Relaxed point defects in CaPrAlO4 (I4mm)

Each is one defect in a periodic cell, named by the atoms that it adds and removes. Nearby atoms may have rearranged, and its site needn't be the most stable one. Unless it was free, the lattice is the bulk crystal's, which may come from another functional.

Pr in place of one O atom (Al9Ca9O35Pr10, charge +5), loosely relaxed in r2SCAN:
63
Lattice="-5.5242 -5.5242 -6.1397 -5.5242 5.5242 -6.1397 5.5242 -5.5242 -6.1397" pbc="T T T"
Pr -5.443 -5.526 -15.209
O -3.756 -3.726 -14.602
O -1.876 -9.154 -12.619
O -1.877 -1.897 -12.619
O -1.801 -5.526 -12.518
O -9.224 -1.726 -12.536
O -5.546 -1.691 -12.515
Ca -3.542 -7.427 -12.254
Ca -3.542 -3.625 -12.253
Ca -7.443 -2.949 -12.22
Ca -7.318 -0.002 -12.244
O -5.578 -3.792 -10.842
Al -1.832 -1.832 -10.824
O -0.027 -9.222 -10.554
O -3.683 -5.526 -10.563
Al -1.808 -5.526 -10.625
Al -5.476 -1.836 -10.598
O -0.027 -1.829 -10.555
O 0.016 -5.526 -10.508
O -3.639 -1.882 -10.485
O -9.204 -0.002 -10.511
O -1.863 -0.002 -10.546
O -1.815 -7.404 -10.448
O -1.814 -3.648 -10.449
O -7.358 -1.764 -10.395
O -5.479 -0.002 -10.421
Al -5.46 -5.526 -10.274
Pr -3.726 -0.003 -8.895
Pr -3.625 -7.366 -8.776
Pr 0.016 -7.355 -8.779
Pr -3.629 -3.684 -8.777
Pr 0.024 -3.697 -8.778
Pr -7.396 -3.638 -8.782
Pr -7.363 0.001 -8.733
O -5.465 -1.97 -8.551
O -5.461 1.967 -8.551
O -5.457 -5.528 -8.499
O -1.855 -5.523 -8.483
O 1.832 -5.528 -8.534
O 1.77 -1.801 -8.463
O -1.706 -1.675 -8.146
O -1.708 1.667 -8.144
Pr -1.49 -0.004 -6.561
O -3.703 -3.802 -6.397
O -0.022 -3.838 -6.375
O -3.664 -0.005 -6.389
Ca -5.434 -5.526 -6.212
Ca 1.763 -5.526 -6.199
Ca -1.921 -2.581 -6.081
Ca -5.494 -1.832 -6.143
Ca -5.495 1.827 -6.142
Al 3.692 -3.695 -4.683
O -0.054 -1.736 -4.705
Al 0.048 -3.692 -4.459
Al -3.718 -3.709 -4.446
O -3.653 -1.877 -4.394
Al -3.701 -0.002 -4.392
O -3.653 1.873 -4.396
Al -3.718 3.704 -4.447
O -1.834 -3.763 -4.256
O 1.885 -3.646 -4.346
O -1.823 -0.002 -4.29
Pr -1.868 -1.892 -2.642

Pr in place of one O atom (Al9Ca9O35Pr10, charge -1), loosely relaxed in r2SCAN:
63
Lattice="-5.5242 -5.5242 -6.1397 -5.5242 5.5242 -6.1397 5.5242 -5.5242 -6.1397" pbc="T T T"
Pr -5.013 -5.526 -14.84
O -3.546 -3.55 -14.609
O -1.772 -9.202 -12.537
O -1.754 -5.528 -12.476
O -9.21 -1.773 -12.532
O -1.772 -1.849 -12.538
O -5.543 -1.718 -12.534
Ca -7.344 -0.002 -12.25
Ca -3.657 -0.003 -12.271
Ca -3.632 -7.396 -12.245
Ca -0.013 -7.367 -12.239
Ca -3.631 -3.657 -12.247
Ca -0.014 -3.686 -12.239
Ca -7.343 -3.168 -12.226
Ca -0.034 -0.003 -12.235
Al -5.509 -5.526 -10.555
Al -1.811 -5.526 -10.574
O -3.686 -1.862 -10.57
Al -9.2 -1.837 -10.639
Al -5.497 -1.824 -10.629
Al -1.832 -1.815 -10.611
O -1.899 -0.002 -10.555
O 0.016 -9.218 -10.455
O -1.818 -7.374 -10.5
O -3.675 -5.525 -10.515
O -5.531 -3.672 -10.54
O -1.817 -3.679 -10.502
O -7.343 -1.788 -10.49
O 0.017 -1.833 -10.458
O -9.135 -0.002 -10.546
O -5.505 -0.002 -10.515
O 0.02 -5.526 -10.39
Pr -7.359 -3.669 -8.769
Pr -3.685 -3.681 -8.783
Pr -3.879 -0.003 -8.811
Pr 0.028 -7.414 -8.749
Pr 0.032 -3.638 -8.747
Pr -7.3 -0.005 -8.647
O -1.884 -5.526 -8.472
O 1.943 -5.528 -8.498
O -2.013 -1.998 -8.465
O 1.975 -1.977 -8.466
O -5.504 -1.905 -8.479
O -5.503 1.898 -8.478
O -2.018 1.995 -8.455
Pr -1.544 -0.004 -7.096
O -3.688 -3.754 -6.391
O -0.016 -3.811 -6.394
O -3.94 -0.005 -6.402
Ca -1.817 -2.363 -6.087
Al -3.676 -3.691 -4.496
Al 0.027 -3.704 -4.488
Al 3.693 -3.714 -4.474
Al -3.685 -0.002 -4.529
O -1.825 0.002 -4.533
O 1.839 -3.666 -4.428
O -3.654 -1.855 -4.421
O -0.007 -1.856 -4.4
O -3.655 1.852 -4.424
O -1.819 -3.74 -4.349
Pr -1.829 -1.857 -2.63
Pr 1.838 -1.844 -2.642
O -0.04 0 -2.39

Pr in place of one O atom (Al9Ca9O35Pr10, charge -3), loosely relaxed in r2SCAN:
63
Lattice="-5.5242 -5.5242 -6.1397 -5.5242 5.5242 -6.1397 5.5242 -5.5242 -6.1397" pbc="T T T"
O -3.711 -7.271 -14.58
O -3.79 -3.869 -14.602
O -1.834 -5.454 -12.625
O -1.869 -9.075 -12.543
O -1.88 -2.107 -12.548
O -5.52 -1.824 -12.534
Ca -7.334 -3.702 -12.236
Ca -3.708 -3.704 -12.24
Al -1.804 -5.464 -10.801
Al -1.821 -9.179 -10.697
O -1.723 -7.303 -10.68
Al -5.521 -5.497 -10.685
Al -1.831 -1.852 -10.733
O -9.205 0.007 -10.664
O -1.838 0.007 -10.664
O 0.003 -5.431 -10.63
O -5.52 -3.671 -10.621
O -7.371 -1.809 -10.556
Al -5.521 -1.831 -10.633
O -3.671 -1.811 -10.556
O 0.003 -1.83 -10.573
O -5.521 0.037 -10.587
O 0.003 -9.197 -10.546
O -3.629 -5.521 -10.545
O -1.843 -3.674 -10.504
Pr -7.397 -0.019 -8.82
Pr -3.643 -0.016 -8.821
Pr 0.002 -0.032 -8.799
Pr -2.95 -7.308 -8.65
Pr 0.013 -7.299 -8.694
Pr 2.939 -7.31 -8.651
Pr -3.633 -3.723 -8.726
Pr 0.001 -3.623 -8.726
O -5.517 -1.792 -8.543
O -5.522 1.633 -8.534
O -1.726 1.661 -8.458
O -1.642 -5.367 -8.363
O 1.653 -5.358 -8.359
O -1.811 -1.746 -8.44
O -3.686 0.073 -6.486
O -3.648 -3.554 -6.403
O 0.002 -0.062 -6.398
O -3.641 3.417 -6.405
O 0.003 -3.553 -6.313
Ca -5.521 -1.807 -6.201
Ca -5.523 1.763 -6.152
Ca -1.779 -5.409 -6.079
Ca 1.784 -5.408 -6.077
Ca -5.521 -5.124 -6.143
Ca -1.796 -1.836 -6.091
Ca 1.802 -1.835 -6.09
Al -3.715 0.06 -4.663
Al -3.697 -3.655 -4.556
Al -3.687 3.672 -4.591
O -3.795 -1.779 -4.543
O -1.89 0.003 -4.405
O -3.677 1.85 -4.363
O -1.885 -3.619 -4.324
Al 0.003 -3.608 -4.331
O 1.891 -3.619 -4.324
O 0.002 -1.776 -4.253
Pr -1.883 1.809 -2.587
Pr 0.006 -1.417 -1.863

Pr in place of one O atom (Al9Ca9O35Pr10, charge +2, atomic moments summing to 0.6 μB), loosely relaxed in r2SCAN:
63
Lattice="-5.5242 -5.5242 -6.1397 -5.5242 5.5242 -6.1397 5.5242 -5.5242 -6.1397" pbc="T T T"
Pr -5.512 -5.523 -14.976
O -3.687 -7.329 -14.668
O -3.685 -3.719 -14.669
O -1.896 -8.872 -12.588
O -1.897 -2.176 -12.588
O -9.057 -1.826 -12.563
O -5.567 -1.837 -12.576
O -1.89 -5.523 -12.527
Ca -7.351 -3.664 -12.383
Ca -3.646 -7.328 -12.3
Ca -3.646 -3.72 -12.299
Ca -10.457 0.001 -12.188
Ca -4.164 -0.001 -12.218
O -1.792 0 -10.895
Al -1.825 -9.183 -10.71
Al -9.171 -1.86 -10.665
Al -1.825 -1.865 -10.71
Al -5.496 -1.846 -10.697
O 0.038 -9.207 -10.61
Al -1.83 -5.524 -10.62
O 0.054 -5.524 -10.57
O -3.671 -1.814 -10.556
O 0.038 -1.84 -10.61
O -1.824 -7.353 -10.468
O -5.513 -3.679 -10.544
O -1.824 -3.694 -10.467
O -7.33 -1.786 -10.544
O -9.124 0.001 -10.486
O -5.55 0.001 -10.513
O -3.723 -5.523 -10.447
Pr -7.315 -3.373 -8.925
Pr 0.022 -7.358 -8.826
Pr 0.024 -3.69 -8.826
Pr -3.647 -3.636 -8.81
Pr -7.338 0 -8.766
Pr -3.659 0 -8.803
O -1.804 -1.74 -8.588
O -1.804 1.74 -8.588
O -1.793 -5.523 -8.51
O -5.477 -1.776 -8.494
O -5.477 1.776 -8.493
O 1.709 -5.523 -8.369
Pr 3.825 -5.524 -7.216
O -3.532 -3.696 -6.423
O -0.041 -3.686 -6.437
O -3.485 0 -6.405
O -0.085 0.001 -6.437
Ca -1.805 -5.524 -6.179
Ca -1.827 -1.86 -6.243
Ca -5.523 -1.826 -6.14
Ca -5.523 1.826 -6.139
Al 0.029 -3.677 -4.558
Al -0.015 0.001 -4.61
Al -3.647 -3.663 -4.525
Al -3.61 0 -4.528
O -1.805 -3.736 -4.405
O 1.853 -3.71 -4.415
O -3.62 -1.835 -4.401
O 0.012 -1.844 -4.403
O -3.62 1.836 -4.403
O -1.775 0 -4.023
Pr -1.789 -2.149 -2.784
Pr 1.879 -1.887 -2.67

Pr in place of one O atom (Al9Ca9O35Pr10, charge +4, atomic moments summing to 0.4 μB), loosely relaxed in r2SCAN:
63
Lattice="-5.5242 -5.5242 -6.1397 -5.5242 5.5242 -6.1397 5.5242 -5.5242 -6.1397" pbc="T T T"
Pr -5.411 -5.524 -15.171
O -3.703 -3.662 -14.668
O -1.876 -9.154 -12.62
O -1.876 -1.897 -12.62
O -1.812 -5.527 -12.516
O -9.216 -1.72 -12.53
O -5.531 -1.707 -12.514
Ca -3.602 -7.368 -12.286
Ca -3.603 -3.684 -12.286
Ca -7.433 -2.955 -12.216
Ca -7.317 -0.004 -12.236
Al -1.834 -9.211 -10.825
O -5.575 -3.764 -10.754
Al -1.834 -1.841 -10.825
Al -1.816 -5.526 -10.62
Al -5.468 -1.838 -10.589
O -0.026 -9.205 -10.545
O -3.673 -5.526 -10.498
O 0.007 -5.526 -10.488
O -3.636 -1.881 -10.481
O -0.026 -1.847 -10.546
O -9.196 -0.002 -10.498
O -1.859 -0.002 -10.549
O -1.819 -7.397 -10.447
O -1.819 -3.655 -10.448
O -7.345 -1.753 -10.412
O -5.468 -0.001 -10.429
Al -5.456 -5.526 -10.279
Pr -3.723 -0.002 -8.885
Pr -3.628 -7.371 -8.773
Pr 0.025 -7.352 -8.784
Pr -3.631 -3.681 -8.775
Pr 0.028 -3.701 -8.784
Pr -7.394 -3.639 -8.787
Pr -7.345 -0.001 -8.738
O -5.475 -5.529 -8.489
O -1.837 -5.525 -8.458
O 1.839 -5.528 -8.541
O -5.468 -1.952 -8.54
O 1.821 -1.864 -8.528
O -5.467 1.95 -8.541
O -1.742 -1.703 -8.153
O -1.743 1.695 -8.151
Pr -1.497 -0.007 -6.581
O -3.695 -3.81 -6.392
O -0.007 -3.822 -6.375
O -3.775 -0.001 -6.421
Ca -5.435 -5.527 -6.191
Ca 1.778 -5.527 -6.198
Ca -1.911 -2.579 -6.079
Ca -5.497 -1.82 -6.148
Ca -5.497 1.816 -6.147
O -0.053 -1.762 -4.622
Al 0.056 -3.69 -4.451
Al -3.714 -3.701 -4.434
O -3.643 -1.864 -4.432
Al -3.709 -0.001 -4.432
O -3.644 1.861 -4.43
Al -3.714 3.697 -4.434
O -1.821 -3.775 -4.273
O 1.887 -3.645 -4.343
O -1.823 -0.001 -4.317
Pr -1.868 -1.888 -2.648

Pr in place of one O atom (Al9Ca9O35Pr10, charge -2, atomic moments summing to 0.5 μB), loosely relaxed in r2SCAN:
63
Lattice="-5.5242 -5.5242 -6.1397 -5.5242 5.5242 -6.1397 5.5242 -5.5242 -6.1397" pbc="T T T"
O -3.716 -7.289 -14.598
O -3.796 -3.849 -14.59
O -1.868 -9.099 -12.56
O -1.826 -5.45 -12.626
O -1.913 -2.081 -12.547
O -5.521 -1.852 -12.53
Ca -7.327 -3.707 -12.236
Ca -3.717 -3.707 -12.237
Al -1.806 -5.469 -10.806
Al -1.823 -9.177 -10.717
O -1.722 -7.308 -10.692
Al -5.521 -5.508 -10.68
Al -1.834 -1.846 -10.726
O -9.195 0.013 -10.657
O -1.847 0.014 -10.657
O 0.003 -9.206 -10.559
O 0.003 -5.435 -10.615
O -5.521 -3.682 -10.569
Al -5.521 -1.828 -10.628
O 0.003 -1.822 -10.602
O -5.521 0.039 -10.598
O -3.628 -5.522 -10.546
O -1.839 -3.674 -10.502
O -7.367 -1.815 -10.536
O -3.675 -1.815 -10.535
Pr -3.641 -3.697 -8.754
Pr -7.396 0.003 -8.818
Pr -3.647 0.002 -8.818
Pr 0.005 -0.024 -8.803
Pr 0.002 -7.317 -8.708
Pr 0.006 -3.626 -8.749
Pr -2.929 -7.296 -8.647
Pr 2.939 -7.294 -8.649
O -5.522 -1.793 -8.543
O -1.801 -1.766 -8.459
O -5.521 1.603 -8.532
O -1.653 -5.348 -8.351
O -1.72 1.673 -8.448
O 1.659 -5.35 -8.35
O -3.694 0.074 -6.486
O -3.649 -3.576 -6.42
O 0.002 -0.065 -6.388
O -3.606 3.443 -6.407
O 0.003 -3.53 -6.308
Ca -5.521 -1.801 -6.206
Ca -1.77 -5.398 -6.067
Ca 1.775 -5.398 -6.067
Ca -5.521 -5.135 -6.136
Ca -1.798 -1.834 -6.102
Ca 1.805 -1.834 -6.102
Ca -5.522 1.735 -6.139
Al -3.713 0.055 -4.667
Al -3.695 -3.653 -4.576
O -3.796 -1.784 -4.552
Al -3.685 3.678 -4.586
O -1.891 0.002 -4.407
O -3.68 1.85 -4.363
O -1.883 -3.61 -4.323
Al 0.003 -3.604 -4.339
O 1.89 -3.61 -4.322
O 0.003 -1.77 -4.201
Pr -1.88 1.827 -2.614
Pr 0.001 -1.492 -1.846

Pr in place of one Ca atom (Al9Ca8O36Pr10, charge +1), loosely relaxed in r2SCAN:
63
Lattice="-5.5242 -5.5242 -6.1397 -5.5242 5.5242 -6.1397 5.5242 -5.5242 -6.1397" pbc="T T T"
O -3.672 -7.371 -14.616
O -3.674 -3.677 -14.619
O -1.834 -5.52 -12.556
O -5.522 -1.842 -12.556
O -1.801 -9.245 -12.548
O -5.525 -5.522 -12.549
O -9.242 -1.796 -12.547
O -1.803 -1.804 -12.548
Ca -3.683 -7.361 -12.272
Ca 0.001 -7.339 -12.271
Ca -3.682 -3.688 -12.274
Ca -3.709 -0.001 -12.273
Pr -0.002 0 -12.276
Al -5.522 -5.524 -10.669
Al -1.84 -5.525 -10.666
Al -5.522 -1.842 -10.668
Al -1.852 -9.195 -10.628
Al -9.192 -1.853 -10.632
Al -1.85 -1.854 -10.628
O 0.002 -9.219 -10.498
O -1.837 -7.365 -10.525
O -3.682 -5.524 -10.509
O 0.003 -5.523 -10.514
O -5.522 -3.683 -10.508
O -1.835 -3.683 -10.525
O -7.363 -1.838 -10.521
O -3.681 -1.839 -10.52
O 0.003 -1.83 -10.497
O -9.215 0.001 -10.498
O -5.52 0 -10.513
O -1.831 0 -10.499
Pr -3.659 -7.37 -8.803
Pr -0.005 -7.354 -8.78
Pr -3.659 -3.684 -8.804
Pr -0.004 -3.694 -8.776
Pr -7.342 0.004 -8.778
Pr -3.695 0.007 -8.774
Pr -0.005 0.001 -8.74
O -5.522 -5.525 -8.481
O -1.83 -5.526 -8.471
O 1.835 -5.526 -8.47
O -5.518 -1.846 -8.472
O -1.852 -1.847 -8.482
O -5.519 1.847 -8.472
O -1.848 1.848 -8.481
O -3.722 -3.721 -6.408
O 0.005 -3.68 -6.417
O -3.683 -0.003 -6.417
Ca -1.808 -5.52 -6.136
Ca -1.837 -1.84 -6.136
Ca -5.521 1.815 -6.135
Ca -1.84 1.836 -6.137
Al -3.669 -3.669 -4.49
Al 0 -3.682 -4.529
Al -3.68 0.001 -4.53
O -1.84 -3.684 -4.381
O 1.842 -3.684 -4.383
O -3.684 -1.839 -4.382
O 0.003 -1.84 -4.369
O -1.839 0 -4.369
O -3.684 1.842 -4.382
Pr -1.853 -1.85 -2.666
Pr -1.855 1.847 -2.665

Al in place of one O atom (Al10Ca9O35Pr9, charge +1, atomic moments summing to 0.8 μB), loosely relaxed in r2SCAN:
63
Lattice="-5.5242 -5.5242 -6.1397 -5.5242 5.5242 -6.1397 5.5242 -5.5242 -6.1397" pbc="T T T"
Ca -5.514 -5.515 -18.4
O -3.587 -7.41 -14.679
O -3.661 -3.664 -14.655
O -7.41 -3.605 -14.679
O -1.822 -9.191 -12.552
O -1.859 -1.864 -12.562
O -9.186 -1.833 -12.554
O -1.845 -5.521 -12.53
O -5.514 -1.854 -12.534
Ca -3.489 -7.444 -12.308
Ca -0.03 -7.322 -12.263
Ca -0.007 -3.687 -12.279
Ca -3.638 -3.644 -12.267
Ca -7.441 -3.523 -12.304
Ca -7.321 -0.03 -12.265
Ca -3.685 -0.008 -12.281
Al -9.185 -1.842 -10.654
Al -1.847 -1.848 -10.677
Al -1.84 -9.191 -10.65
Al -1.819 -5.507 -10.62
Al -5.506 -1.82 -10.628
O -0.002 -9.186 -10.504
O -1.827 -7.343 -10.529
O 0.02 -5.511 -10.464
O -1.823 -3.681 -10.536
O -7.338 -1.832 -10.537
O -3.681 -1.824 -10.537
O 0.01 -1.843 -10.526
O -9.181 -0.004 -10.51
O -5.514 0.02 -10.469
O -1.843 0.006 -10.531
O -3.655 -5.489 -10.336
O -5.486 -3.655 -10.336
Al -5.44 -5.438 -10.147
Pr -0.004 -0.003 -8.924
Pr -3.619 -7.409 -8.762
Pr 0.004 -7.346 -8.779
Pr 0.019 -3.671 -8.777
Pr -7.409 -3.626 -8.765
Pr -3.603 -3.603 -8.761
Pr -7.343 0.008 -8.783
Pr -3.677 0.014 -8.781
O 1.958 -5.524 -8.524
O -1.917 -1.916 -8.546
O -5.519 1.96 -8.523
O -1.785 -5.516 -8.447
O -5.522 -1.783 -8.445
O -0.009 -3.823 -6.437
O -3.753 -3.746 -6.398
O -3.81 -0.024 -6.428
Ca -2.181 -2.139 -6.205
Al -0.342 -0.392 -6.235
Al 0.009 -3.664 -4.582
O 0.02 -1.707 -4.618
Al -3.666 0.008 -4.563
O -1.711 0.014 -4.59
Al -3.698 -3.701 -4.457
O -1.833 -3.66 -4.402
O 1.836 -3.649 -4.41
O -3.671 -1.835 -4.388
O -3.65 1.835 -4.409
Pr -1.869 -1.873 -2.633
O -0.08 -0.09 -2.263

Al in place of one O atom (Al10Ca9O35Pr9, charge +3), loosely relaxed in r2SCAN:
63
Lattice="-5.5242 -5.5242 -6.1397 -5.5242 5.5242 -6.1397 5.5242 -5.5242 -6.1397" pbc="T T T"
O -3.725 -3.673 -14.605
O -1.837 -9.159 -12.587
O -1.837 -1.891 -12.589
O -1.822 -5.521 -12.544
O -9.206 -1.729 -12.53
O -5.527 -1.737 -12.528
Ca -3.626 -3.619 -12.259
Ca -7.398 -3.058 -12.274
Ca -7.348 -0.001 -12.246
Al -1.829 -9.209 -10.741
Al -1.823 -5.524 -10.672
Al -1.829 -1.839 -10.744
O -3.697 -5.524 -10.593
O 0.037 -5.525 -10.572
O -5.521 -3.686 -10.557
Al -9.233 -1.811 -10.57
Al -5.48 -1.817 -10.582
O -0.014 -9.197 -10.514
O -1.828 -7.373 -10.496
O -1.827 -3.674 -10.493
O -0.015 -1.851 -10.513
O -3.645 -1.845 -10.517
O -1.828 -0.001 -10.544
Al -5.477 -5.524 -10.382
O -7.355 -1.769 -10.433
O -9.226 -0.001 -10.448
O -5.477 -0.001 -10.445
Pr -0.019 0.001 -8.896
Pr -3.644 -7.387 -8.794
Pr 0.01 -7.354 -8.805
Pr -3.645 -3.659 -8.794
Pr 0.017 -3.695 -8.804
Pr -7.371 -3.636 -8.777
Pr -3.659 -0.003 -8.848
Pr -7.356 -0.001 -8.74
O 1.922 -5.528 -8.571
O -1.836 -5.523 -8.502
O -5.47 -1.868 -8.479
O 1.798 -1.85 -8.464
O -5.467 1.866 -8.478
O -1.842 -1.821 -8.342
O -1.846 1.822 -8.35
O -3.682 -3.796 -6.39
O -0.002 -3.788 -6.387
O -3.441 -0.001 -6.416
Al -1.661 -0.003 -6.371
Ca -5.458 -5.524 -6.165
Ca 1.807 -5.525 -6.171
Ca -1.874 -2.469 -6.131
Ca -5.52 -1.873 -6.134
Ca 1.898 -1.907 -6.119
Ca -5.519 1.87 -6.134
Al -3.669 0 -4.46
O -1.777 -0.001 -4.546
Al -3.708 -3.715 -4.429
Al 0.045 -3.708 -4.442
O 1.879 -3.68 -4.378
O -3.64 -1.863 -4.405
O 0.004 -1.839 -4.419
O -3.64 1.862 -4.405
O -1.831 -3.757 -4.292
Pr -1.84 -1.889 -2.639
O -0.025 0 -2.389

Al in place of one O atom (Al10Ca9O35Pr9, charge +5), loosely relaxed in r2SCAN:
63
Lattice="-5.5242 -5.5242 -6.1397 -5.5242 5.5242 -6.1397 5.5242 -5.5242 -6.1397" pbc="T T T"
Pr -5.457 -5.525 -15.05
O -3.721 -3.712 -14.56
O -1.808 -9.121 -12.595
O -1.808 -1.927 -12.595
O -1.772 -5.523 -12.474
O -9.2 -1.788 -12.536
O -5.484 -1.764 -12.529
Ca -7.353 0 -12.259
Ca -3.557 -7.444 -12.222
Ca -3.559 -3.603 -12.224
Ca -7.301 -3.133 -12.096
Al -1.8 -9.216 -10.809
Al -1.801 -1.832 -10.809
O -3.722 -5.524 -10.654
Al -1.824 -5.525 -10.58
O -5.535 -3.686 -10.559
Al -9.223 -1.818 -10.628
Al -5.475 -1.818 -10.589
O -1.79 0 -10.564
O -0.01 -9.172 -10.453
O -3.611 -1.852 -10.482
O -0.011 -1.877 -10.453
O -9.251 0 -10.523
O -5.493 0 -10.534
O -1.826 -7.414 -10.368
Al -5.507 -5.524 -10.45
O 0.027 -5.524 -10.434
O -1.828 -3.635 -10.37
O -7.36 -1.737 -10.416
Pr -3.8 0 -8.967
Pr -3.681 -7.364 -8.779
Pr 0.065 -7.357 -8.78
Pr -3.683 -3.686 -8.778
Pr 0.059 -3.692 -8.782
Pr -7.358 -3.589 -8.753
Pr -7.378 -0.001 -8.722
O 2.035 -5.523 -8.619
O -1.909 -5.525 -8.495
O -5.476 -1.856 -8.524
O -5.477 1.856 -8.523
O 1.804 -1.818 -8.419
O -1.778 -1.368 -7.927
O -1.776 1.364 -7.927
Al -2.181 -0.001 -6.867
O -3.879 -0.001 -6.45
O 0.042 -3.759 -6.389
O -3.678 -3.737 -6.395
Ca -5.438 -5.525 -6.195
Ca 1.798 -5.526 -6.197
Ca -5.496 -1.805 -6.16
Ca -5.496 1.804 -6.159
Ca -1.779 -2.394 -5.957
O -1.604 -0.001 -5.22
Al -3.698 -3.706 -4.486
Al -3.694 0 -4.498
Al 0.05 -3.708 -4.449
O -3.579 -1.834 -4.391
O -0.011 -1.839 -4.42
O -3.579 1.835 -4.391
O -1.834 -3.787 -4.276
O 1.914 -3.672 -4.342
Pr -1.84 -1.936 -2.611
O -0.109 -0.003 -2.457

Al in place of one O atom (Al10Ca9O35Pr9, charge -1), loosely relaxed in r2SCAN:
63
Lattice="-5.5242 -5.5242 -6.1397 -5.5242 5.5242 -6.1397 5.5242 -5.5242 -6.1397" pbc="T T T"
Ca -5.52 -5.524 -18.138
O -3.755 -7.272 -14.607
O -3.753 -3.776 -14.606
O -1.752 -5.525 -12.586
O -9.076 -1.937 -12.554
O -5.532 -1.828 -12.578
O -2.039 -8.991 -12.498
O -2.04 -2.056 -12.498
Ca -7.368 -3.675 -12.288
Ca -3.688 -3.667 -12.269
Al -5.48 -5.523 -10.844
O -3.658 -5.523 -10.715
Al -1.827 -5.524 -10.707
Al -1.869 -1.87 -10.661
Al -9.188 -1.85 -10.704
Al -5.524 -1.834 -10.684
O 0.001 -9.189 -10.584
O 0.017 -5.524 -10.566
O -5.505 -3.677 -10.614
O 0.001 -1.859 -10.587
O -9.205 0 -10.583
O -5.514 0 -10.571
O -1.846 0 -10.605
O -1.821 -7.346 -10.478
O -1.821 -3.702 -10.479
O -7.36 -1.809 -10.504
O -3.695 -1.819 -10.467
Pr -0.022 -7.349 -8.799
Pr -0.021 -3.699 -8.8
Pr -3.633 -3.612 -8.782
Pr -7.35 0 -8.795
Pr -3.685 -0.003 -8.775
Pr -0.011 0.001 -8.787
Pr -7.507 -3.509 -8.703
O -1.818 -5.524 -8.487
O 1.7 -5.525 -8.497
O -5.534 -1.763 -8.47
O -1.788 -1.776 -8.51
O -5.532 1.761 -8.471
O -1.792 1.775 -8.509
O -0.154 -0.003 -6.482
O -0.006 -3.69 -6.438
O -3.557 -3.587 -6.415
O -3.525 0 -6.355
Ca -1.824 -5.525 -6.16
Ca 1.873 -5.525 -6.172
Ca -5.534 -1.845 -6.152
Ca -5.533 1.844 -6.151
Ca -1.844 -1.85 -6.149
Ca 1.834 -1.859 -6.129
Al -3.664 -3.674 -4.565
Al 0 -3.689 -4.544
Al 3.655 -3.654 -4.52
O 0.017 -1.846 -4.469
O -1.836 -3.714 -4.367
O -3.673 -1.841 -4.359
Al -3.647 0 -4.447
O -3.673 1.842 -4.36
O 1.829 -3.704 -4.326
O -1.731 0.001 -4.106
Pr -1.98 -2.016 -2.565
Pr 1.89 -1.909 -2.641
Al -0.205 -0.005 -2.167

Al in place of one O atom (Al10Ca9O35Pr9, charge -3), loosely relaxed in r2SCAN:
63
Lattice="-5.5242 -5.5242 -6.1397 -5.5242 5.5242 -6.1397 5.5242 -5.5242 -6.1397" pbc="T T T"
Ca -5.519 -5.522 -18.019
Pr -5.517 -5.522 -14.898
O -3.75 -7.271 -14.627
O -3.747 -3.776 -14.627
O -5.519 -5.52 -12.612
O -1.754 -5.524 -12.573
O -5.521 -1.739 -12.579
O -2.043 -8.975 -12.498
O -2.048 -2.067 -12.498
Ca -3.698 -7.332 -12.26
Ca -3.699 -3.714 -12.261
Al -1.876 -9.17 -10.657
Al -5.521 -5.524 -10.686
O -3.629 -5.522 -10.67
Al -1.822 -5.523 -10.685
O -5.519 -3.639 -10.716
Al -9.163 -1.876 -10.657
Al -1.877 -1.875 -10.658
Al -5.52 -1.834 -10.68
O 0.005 -9.179 -10.563
O 0.004 -1.867 -10.567
O -9.166 0.001 -10.591
O -1.873 0.002 -10.592
O -1.807 -7.348 -10.458
O 0.004 -5.522 -10.528
O -1.808 -3.697 -10.459
O -7.346 -1.818 -10.461
O -3.694 -1.817 -10.462
O -5.52 0.001 -10.528
Pr 0.004 -7.339 -8.786
Pr 0.004 -3.707 -8.786
Pr -7.347 0.003 -8.783
Pr -3.695 0.002 -8.783
Pr -3.613 -7.41 -8.719
Pr -3.616 -3.637 -8.722
O -1.763 -5.523 -8.467
O 1.771 -5.523 -8.468
O -5.521 -1.791 -8.471
O -1.766 -1.744 -8.488
O -1.769 1.745 -8.487
O -5.52 1.792 -8.472
Al -5.521 -5.525 -8.193
O 0.005 -3.787 -6.442
O -3.473 -3.454 -6.358
O -3.766 0.002 -6.435
O -3.467 3.457 -6.358
Ca -1.844 -5.525 -6.159
Ca 1.853 -5.524 -6.159
Ca -5.521 -1.871 -6.171
Ca -5.52 1.874 -6.171
Ca -1.817 -1.81 -6.122
Ca -1.815 1.811 -6.121
O 0.004 -1.883 -4.583
Al 0.005 -3.687 -4.544
Al -3.639 -3.646 -4.518
Al -3.695 0.001 -4.548
O -1.888 0.001 -4.534
O -1.821 -3.703 -4.325
O 1.831 -3.704 -4.325
O -3.709 -1.824 -4.321
O -3.708 1.827 -4.319
Pr -1.902 -1.884 -2.581
Pr -1.901 1.885 -2.581
